Relaxed surfaces of CsSeS (P21/c)

Miller indices refer to the conventional cell with roughly a = 4.7 Å, b = 7.5 Å, c = 12.0 Å, beta = 103.5°. A slab's termination, or an adsorbate's site, needn't be the most stable one. Unless it was free, the lattice is the bulk crystal's, which may come from another functional.

A (10-5) slab (32 Cs, 32 S and 32 Se atoms), relaxed in r2SCAN+rVV10:
96
Lattice="7.4974 0 0 0 23.743 0 0 0 39.5711" pbc="T T F"
S 5.945 4.353 8.183
Cs 2.968 5.9 9.148
Se 6.918 4.934 10.024
Se 1.061 3.086 10.177
Cs 4.956 1.898 10.472
S 5.419 8.244 10.451
Cs 2.772 10.256 11.494
S 5.482 22.393 11.712
S 2.341 3.573 11.895
Se 6.721 8.933 12.057
Se 0.988 7.194 12.234
S 5.434 12.469 12.733
Cs 0.911 0.478 12.766
Cs 4.865 5.913 13.025
Se 4.385 22.991 13.488
Se 2.673 21.201 13.587
Cs 2.752 14.427 13.836
S 5.803 2.611 13.977
S 2.101 7.918 13.984
Cs 6.274 19.959 14.053
Se 6.623 13.205 14.409
Se 0.833 11.418 14.579
Cs 1.029 4.655 14.97
S 5.39 16.684 15.085
Cs 4.857 10.008 15.235
S 1.453 21.724 15.333
Se 4.522 3.252 15.629
Se 2.789 1.499 15.806
S 5.828 6.782 16.309
S 2.117 12.029 16.251
Cs 2.683 18.647 16.322
Cs 6.375 0.231 16.542
Se 6.597 17.303 16.802
Se 0.813 15.515 16.899
Cs 1.059 8.762 17.242
S 1.64 2.184 17.536
S 5.383 20.694 17.486
Cs 4.811 14.151 17.595
Se 4.554 7.418 17.969
Se 2.872 5.624 18.078
Cs 2.664 22.691 18.533
S 5.799 10.89 18.55
S 2.033 16.073 18.631
Cs 6.389 4.265 18.754
Se 6.61 21.341 19.179
Se 0.799 19.547 19.336
Cs 1.042 12.826 19.553
S 1.605 6.261 19.744
S 5.354 1.049 19.827
Cs 4.791 18.227 20.019
Se 4.548 11.506 20.235
Se 2.861 9.712 20.392
Cs 2.64 3.045 20.817
S 5.782 14.98 20.94
Cs 6.413 8.362 21.038
S 2.05 20.163 21.021
Se 6.621 1.687 21.493
Se 0.806 23.635 21.602
S 5.388 5.127 22.035
Cs 1.062 16.902 21.976
S 1.634 10.359 22.085
Cs 4.808 22.291 22.329
Se 4.562 15.538 22.672
Se 2.849 13.75 22.769
Cs 2.627 7.079 23.029
Cs 6.432 12.406 23.249
S 2.08 0.528 23.263
S 5.866 19.024 23.32
Se 6.538 5.811 23.765
Se 0.774 4.058 23.942
S 5.202 9.329 24.238
Cs 1.108 21.046 24.336
S 1.641 14.369 24.486
Cs 4.777 2.655 24.601
Se 4.581 19.635 24.992
Se 2.875 17.849 25.162
Cs 2.525 11.094 25.518
S 2.054 4.699 25.594
S 5.849 23.135 25.587
Cs 6.501 16.626 25.735
Se 6.422 9.852 25.984
Se 0.637 8.062 26.084
Cs 1.116 1.397 26.546
Cs 4.66 6.832 26.805
S 1.685 18.584 26.838
Se 4.737 0.116 27.337
Se 2.972 22.12 27.514
S 6.089 3.738 27.676
S 1.733 8.661 27.859
Cs 6.521 20.797 28.077
Cs 1.207 5.412 29.099
S 1.67 22.809 29.12
Se 4.81 4.225 29.394
Se 3.169 2.376 29.547
Cs 6.717 1.41 30.423
S 2.196 2.957 31.388
